Relaxed crystal structures

ScSnO2 (R-3m), relaxed in r2SCAN:
{"group": "R-3m", "cell": {"a": 3.204, "c": 20.072}, "sites": [["Sc", "3a", 0, 0, 0], ["Sn", "3b", 0, 0, 0.5], ["O", "6c", 0, 0, 0.3855]]}

Ba2ScO4 (I4/mmm), relaxed in r2SCAN:
{"group": "I4/mmm", "cell": {"a": 4.175, "c": 13.335}, "sites": [["Ba", "4e", 0, 0, 0.3579], ["Sc", "2a", 0, 0, 0], ["O", "4c", 0, 0.5, 0], ["O", "4e", 0, 0, 0.1591]]}
